Relaxed structures from a DFT study of a Si dangling bond (backed by two O and one Si) near the interface of SiO2 on Si(110)

They can include metastable forms and reference structures, such as a clean host or a free molecule. Learned potentials proposed many of the starting structures, and made any amorphous part.

A reaction's end (H8O73Si152), relaxed in HSE06:
233
Lattice="10.8886 0 0 0 11.5491 0 -0.1241 0.8352 31.0585" pbc="T T T"
Si 1.523 4.09 0.547
Si 1.51 0.312 0.641
Si 7.93 2.162 0.648
Si 2.865 6.043 0.696
Si 7.961 6.082 0.654
Si 1.44 7.897 0.693
Si 2.73 9.864 0.734
Si 2.911 2.199 0.788
Si 8.061 9.93 0.822
Si 6.625 0.215 0.852
Si 6.676 4.133 0.87
Si 6.688 8.032 0.879
Si 9.507 2.197 2.449
Si 0.03 4.113 2.444
Si 0.015 0.295 2.509
Si 9.523 6.037 2.46
Si -0.005 7.956 2.565
Si 9.545 9.906 2.628
Si 4.073 6.037 2.712
Si 3.999 9.881 2.715
Si 5.348 0.248 2.782
Si 4.06 2.207 2.804
Si 5.405 4.119 2.8
Si 5.383 7.99 2.793
Si 1.299 0.278 4.515
Si 8.189 2.192 4.458
Si 1.291 4.123 4.478
Si 8.194 6.038 4.463
Si 1.302 7.96 4.54
Si 6.825 0.266 4.585
Si 2.638 2.203 4.625
Si 6.843 4.118 4.609
Si 2.656 6.04 4.565
Si 6.835 7.966 4.608
Si 2.638 9.893 4.594
Si 8.186 9.895 4.562
Si 9.505 2.191 6.42
Si 10.853 4.122 6.426
Si 9.503 6.046 6.428
Si 5.429 0.271 6.481
Si 10.859 0.27 6.457
Si 4.064 2.198 6.492
Si 5.437 4.119 6.492
Si 4.064 6.038 6.461
Si 5.43 7.965 6.496
Si 10.86 7.964 6.477
Si 4.062 9.893 6.475
Si 9.513 9.892 6.492
Si 8.14 2.193 8.348
Si 1.344 4.118 8.348
Si 1.351 0.267 8.373
Si 6.781 0.268 8.399
Si 2.706 2.195 8.401
Si 6.784 4.118 8.407
Si 2.71 6.041 8.383
Si 8.137 6.046 8.354
Si 1.353 7.965 8.389
Si 6.777 7.967 8.421
Si 2.712 9.891 8.404
Si 8.138 9.89 8.398
Si 4.063 2.192 10.317
Si 9.511 2.19 10.264
Si -0.022 4.121 10.268
Si 5.422 4.118 10.321
Si 4.067 6.044 10.306
Si 9.511 6.048 10.267
Si -0.008 7.966 10.316
Si 5.426 7.968 10.347
Si 4.065 9.889 10.334
Si 9.517 9.886 10.303
Si -0.017 11.812 10.292
Si 5.421 11.814 10.316
Si 2.686 2.19 12.217
Si 8.144 2.187 12.182
Si 1.341 4.127 12.19
Si 6.795 4.122 12.225
Si 2.708 6.048 12.22
Si 8.153 6.049 12.189
Si 8.165 9.885 12.225
Si 1.34 11.805 12.221
Si 6.797 11.8 12.219
Si 1.345 7.969 12.257
Si 6.792 7.975 12.271
Si 2.709 9.89 12.262
Si 4.086 2.173 14.097
Si 9.536 2.185 14.068
Si -0.022 4.119 14.102
Si 5.419 4.108 14.134
Si 4.088 6.063 14.126
Si 9.509 6.057 14.102
Si -0.019 11.804 14.141
Si 5.429 11.809 14.131
Si -0.008 7.967 14.195
Si 5.429 7.984 14.21
Si 4.047 9.89 14.212
Si 9.508 9.877 14.157
Si 1.465 4.087 15.924
Si 2.78 2.153 16.023
Si 8.238 2.196 15.998
Si 6.81 4.085 16.023
Si 2.705 6.053 16.013
Si 8.084 6.051 15.963
Si 8.091 9.893 16.039
Si 6.819 11.854 16.021
Si 1.34 11.838 16.067
Si 1.287 7.956 16.184
Si 6.71 7.981 16.203
Si 2.666 9.885 16.154
Si 0.189 4.16 17.828
Si 9.52 5.898 17.772
Si 9.657 2.293 17.903
Si 4.037 5.949 17.931
Si 9.433 9.97 17.94
Si 5.487 11.81 17.944
Si 4.13 2.173 17.954
Si 5.476 4.085 17.963
Si -0.009 11.804 18.005
Si 5.231 7.935 18.147
Si 10.657 7.943 18.052
Si 4.015 10.011 18.11
O 8.616 2.675 19.127
O 8.595 5.402 19.053
H 3.239 2.18 19.151
O 6.379 4.051 19.35
O 1.002 4.309 19.267
O 3.131 5.854 19.296
O 8.558 10.193 19.325
O 6.405 11.721 19.307
O 0.886 11.593 19.37
O 3.238 10.444 19.511
O 5.905 7.641 19.632
Si 7.96 4.051 19.676
H 8.279 7.337 19.843
H 8.464 8.054 19.89
Si 1.922 5.282 20.183
Si 7.415 10.875 20.232
Si 0.39 7.938 20.33
Si 1.851 10.702 20.319
O 1.296 9.233 20.656
O 1.092 6.537 20.756
O 6.666 9.691 21.04
Si 6.034 8.206 21.133
O 8.28 4.09 21.234
H 10.089 8.075 21.175
O 8.044 11.905 21.3
O 2.476 4.458 21.441
O 1.938 11.477 21.724
O 4.573 8.32 21.828
O 6.875 7.218 22.128
O 3.088 2.084 22.399
O 4.925 3.971 22.353
Si 3.336 3.671 22.525
Si 8.695 4.597 22.689
O 9.114 6.168 22.739
Si 7.672 0.836 22.795
O 6.572 2.006 22.805
Si 2.049 0.978 22.945
O 9.935 3.737 23.236
Si 8.038 7.261 23.274
O 0.672 1.702 23.397
Si 6.055 3.415 23.38
Si 4.409 8.378 23.434
O 8.368 8.85 23.444
O 9.003 1.292 23.558
O 7.338 4.381 23.562
O 7.003 11.159 23.568
O 3.162 9.299 23.826
Si 10.183 2.306 23.955
O 2.918 4.059 24.05
O 4.088 6.893 24.014
O 5.785 8.948 24.08
Si 7.206 9.714 24.208
O 2.619 11.784 24.268
H 0.337 9.209 24.73
O 0.747 10.072 24.693
O 5.325 3.291 24.828
O 7.821 6.828 24.839
Si 2.343 10.284 24.81
Si 3.875 3.809 25.341
Si 3.578 6.708 25.543
O 10.107 2.546 25.564
O 1.975 6.954 25.648
O 7.597 9.937 25.758
O 10.271 7.158 25.94
O 9.061 4.883 26.142
O 3.979 5.242 26.092
Si 8.794 6.474 26.087
H 6.666 0.711 26.291
O 3.245 2.691 26.304
O 2.859 10.057 26.333
O 4.326 7.852 26.388
Si 9.461 3.44 26.748
Si 0.789 7.031 26.738
Si 6.772 10.891 26.791
O 5.316 10.263 26.983
Si 4.063 9.285 27.089
O 8.134 2.801 27.432
O 8.11 7.035 27.435
O 1.383 1.296 27.606
Si 2.652 2.28 27.736
O 0.872 5.758 27.697
O 1.004 8.298 27.701
O 10.486 3.582 27.995
O 7.495 10.876 28.233
O 9.879 12.019 28.381
O 2.178 3.627 28.503
O 9.691 9.422 28.532
O 3.756 1.496 28.624
Si 0.797 4.454 28.619
O 7.375 4.953 28.73
O 3.86 8.901 28.651
Si 7.457 3.358 28.796
Si 7.404 6.549 28.797
Si 0.554 12.111 28.778
O 5.938 2.842 28.883
O 5.895 7.133 28.88
Si 0.363 9.174 28.878
O 1.121 10.603 28.946
Si 8.937 10.804 28.904
Si 4.806 2.06 29.711
Si 4.754 7.989 29.65
O 8.305 2.923 30.117
O 8.279 6.982 30.102
O 0.689 1.315 30.205
O 0.565 4.849 30.169
O 0.487 8.502 30.337
O 3.753 6.995 30.448
O 8.831 10.882 30.507
O 5.52 0.896 30.572
O 3.998 3.03 30.719
O 5.514 8.98 30.669
H 3.547 10.7 30.652
H 5.59 5.025 30.801

A reaction's end (H8O73Si152), relaxed in HSE06:
233
Lattice="10.8886 0 0 0 11.5491 0 -0.1241 0.8352 31.0585" pbc="T T T"
Si 1.515 0.313 0.642
Si 1.525 4.087 0.552
Si 7.931 2.162 0.653
Si 2.866 6.042 0.692
Si 7.961 6.083 0.655
Si 1.443 7.897 0.688
Si 2.732 9.864 0.734
Si 2.915 2.199 0.795
Si 8.061 9.93 0.818
Si 6.625 0.216 0.855
Si 6.678 4.134 0.871
Si 6.686 8.034 0.873
Si 0.03 4.114 2.446
Si 0.015 0.295 2.508
Si 9.508 2.198 2.452
Si 9.523 6.039 2.461
Si -0.005 7.957 2.56
Si 9.544 9.907 2.625
Si 4.073 6.038 2.709
Si 3.999 9.882 2.717
Si 5.348 0.248 2.785
Si 4.063 2.208 2.81
Si 5.406 4.121 2.801
Si 5.383 7.991 2.789
Si 1.297 0.279 4.515
Si 8.188 2.193 4.461
Si 1.29 4.125 4.481
Si 8.193 6.04 4.464
Si 1.3 7.962 4.536
Si 6.825 0.267 4.588
Si 2.637 2.205 4.627
Si 6.843 4.12 4.61
Si 2.655 6.042 4.564
Si 6.833 7.967 4.606
Si 2.636 9.895 4.594
Si 8.185 9.896 4.56
Si 9.503 2.193 6.423
Si 10.851 4.124 6.427
Si 9.501 6.048 6.43
Si 5.426 0.273 6.482
Si 10.857 0.272 6.458
Si 4.061 2.2 6.495
Si 5.434 4.121 6.493
Si 4.061 6.04 6.46
Si 5.427 7.967 6.494
Si 10.857 7.966 6.473
Si 4.06 9.895 6.476
Si 9.51 9.894 6.491
Si 1.348 0.27 8.374
Si 6.776 0.271 8.402
Si 2.703 2.198 8.405
Si 8.137 2.196 8.35
Si 1.341 4.121 8.35
Si 6.78 4.121 8.409
Si 2.708 6.043 8.382
Si 8.133 6.049 8.355
Si 1.35 7.967 8.384
Si 6.773 7.97 8.42
Si 2.709 9.893 8.404
Si 8.133 9.893 8.397
Si 4.058 2.195 10.323
Si 9.507 2.193 10.266
Si -0.027 4.124 10.269
Si 5.418 4.121 10.323
Si 4.062 6.046 10.307
Si 9.505 6.051 10.269
Si -0.015 7.97 10.307
Si 5.421 7.971 10.346
Si 4.061 9.893 10.336
Si 9.512 9.89 10.302
Si -0.021 11.816 10.293
Si 5.417 11.819 10.319
Si 2.678 2.194 12.223
Si 8.143 2.191 12.186
Si 1.332 4.129 12.193
Si 6.791 4.122 12.228
Si 2.699 6.05 12.219
Si 8.148 6.051 12.193
Si 1.338 7.973 12.243
Si 8.16 9.892 12.225
Si 1.333 11.809 12.225
Si 6.792 11.806 12.223
Si 6.789 7.98 12.269
Si 2.701 9.895 12.261
Si 4.072 2.178 14.109
Si 9.525 2.186 14.081
Si -0.026 4.12 14.111
Si 5.411 4.109 14.135
Si 4.086 6.066 14.12
Si 9.504 6.057 14.107
Si 5.419 11.817 14.132
Si -0.018 7.972 14.174
Si 5.421 7.99 14.201
Si 4.041 9.898 14.21
Si 9.501 9.886 14.158
Si -0.021 11.81 14.15
Si 1.465 4.1 15.933
Si 2.776 2.158 16.048
Si 8.212 2.193 16.007
Si 6.794 4.088 16.028
Si 8.074 6.048 15.968
Si 2.717 6.062 16.012
Si 8.075 9.902 16.035
Si 6.784 11.85 16.039
Si 1.302 7.964 16.136
Si 1.328 11.844 16.087
Si 6.706 7.983 16.187
Si 2.67 9.894 16.158
Si 0.18 4.184 17.83
Si 9.506 5.931 17.783
Si 9.638 2.326 17.902
Si 4.04 5.968 17.944
Si 9.414 9.966 17.935
Si 4.13 2.177 17.986
Si 5.47 4.1 17.979
Si 10.669 7.964 17.97
Si -0.045 11.82 18.019
Si 5.459 11.789 17.982
Si 3.984 9.975 18.146
Si 5.273 7.934 18.153
O 8.605 2.758 19.114
O 8.597 5.506 19.098
H 3.23 2.192 19.175
O 1.01 4.312 19.263
O 3.118 5.893 19.299
O 8.538 10.095 19.33
O 6.425 11.691 19.312
O 6.382 4.122 19.358
O 0.856 11.615 19.382
O 3.126 10.305 19.528
O 6.055 7.663 19.595
Si 7.964 4.134 19.683
Si 1.905 5.31 20.177
Si 0.278 7.92 20.247
Si 7.432 10.838 20.237
Si 1.759 10.666 20.336
O 1.036 6.558 20.708
O 1.06 9.262 20.71
H 9.85 7.934 20.906
Si 6.093 8.183 21.119
O 6.668 9.691 21.081
O 8.295 4.124 21.238
O 8.083 11.879 21.285
O 2.473 4.518 21.452
O 1.925 11.45 21.73
O 4.618 8.243 21.797
O 6.956 7.202 22.097
O 3.049 2.101 22.335
O 4.926 3.955 22.335
Si 3.33 3.68 22.505
Si 8.71 4.59 22.705
Si 7.691 0.821 22.774
O 6.598 2 22.764
O 9.16 6.151 22.788
Si 2.058 0.975 22.929
H 0.955 7.874 23.113
O 9.942 3.709 23.236
Si 8.079 7.259 23.281
H 0.447 7.38 23.338
O 0.684 1.676 23.422
Si 6.064 3.397 23.355
Si 4.437 8.352 23.403
O 8.402 8.849 23.443
O 7.008 11.152 23.549
O 9.014 1.267 23.556
O 7.341 4.37 23.56
O 3.2 9.302 23.772
Si 10.19 2.282 23.963
O 2.928 4.039 24.041
O 4.091 6.882 24.003
O 5.815 8.921 24.046
Si 7.225 9.709 24.192
O 2.694 11.799 24.235
H 0.416 9.246 24.478
O 0.801 10.101 24.671
O 5.332 3.253 24.801
O 7.831 6.835 24.844
Si 2.401 10.296 24.77
Si 3.894 3.79 25.326
Si 3.603 6.693 25.539
O 10.103 2.53 25.569
O 2.002 6.929 25.67
O 7.607 9.937 25.742
O 10.285 7.133 25.944
O 9.053 4.871 26.136
O 4.019 5.225 26.071
Si 8.803 6.466 26.091
H 6.668 0.709 26.272
O 3.26 2.685 26.301
O 2.905 10.053 26.293
O 4.36 7.84 26.373
Si 9.462 3.433 26.749
Si 0.803 7.033 26.743
Si 6.789 10.892 26.778
O 5.343 10.249 26.989
Si 4.088 9.273 27.073
O 8.14 2.794 27.441
O 8.121 7.03 27.439
O 1.392 1.301 27.603
Si 2.662 2.284 27.734
O 0.875 5.777 27.727
O 1.017 8.315 27.686
O 10.494 3.586 27.988
O 7.513 10.889 28.219
O 9.891 12.027 28.384
O 2.187 3.634 28.494
O 9.702 9.429 28.529
O 3.761 1.5 28.626
Si 0.802 4.457 28.622
O 3.865 8.888 28.632
O 7.387 4.95 28.735
Si 7.463 3.355 28.803
Si 7.411 6.546 28.799
Si 0.567 12.117 28.777
O 5.942 2.845 28.891
O 5.901 7.126 28.88
Si 0.376 9.181 28.869
O 1.134 10.609 28.944
Si 8.948 10.811 28.901
Si 4.756 7.984 29.643
Si 4.809 2.063 29.715
O 8.311 2.92 30.124
O 8.284 6.984 30.105
O 0.702 1.321 30.203
O 0.566 4.831 30.177
O 0.499 8.504 30.327
O 3.754 6.995 30.443
O 8.831 10.887 30.503
O 5.521 0.898 30.576
O 4 3.033 30.723
O 5.514 8.979 30.661
H 3.551 10.701 30.654
H 5.591 5.025 30.802
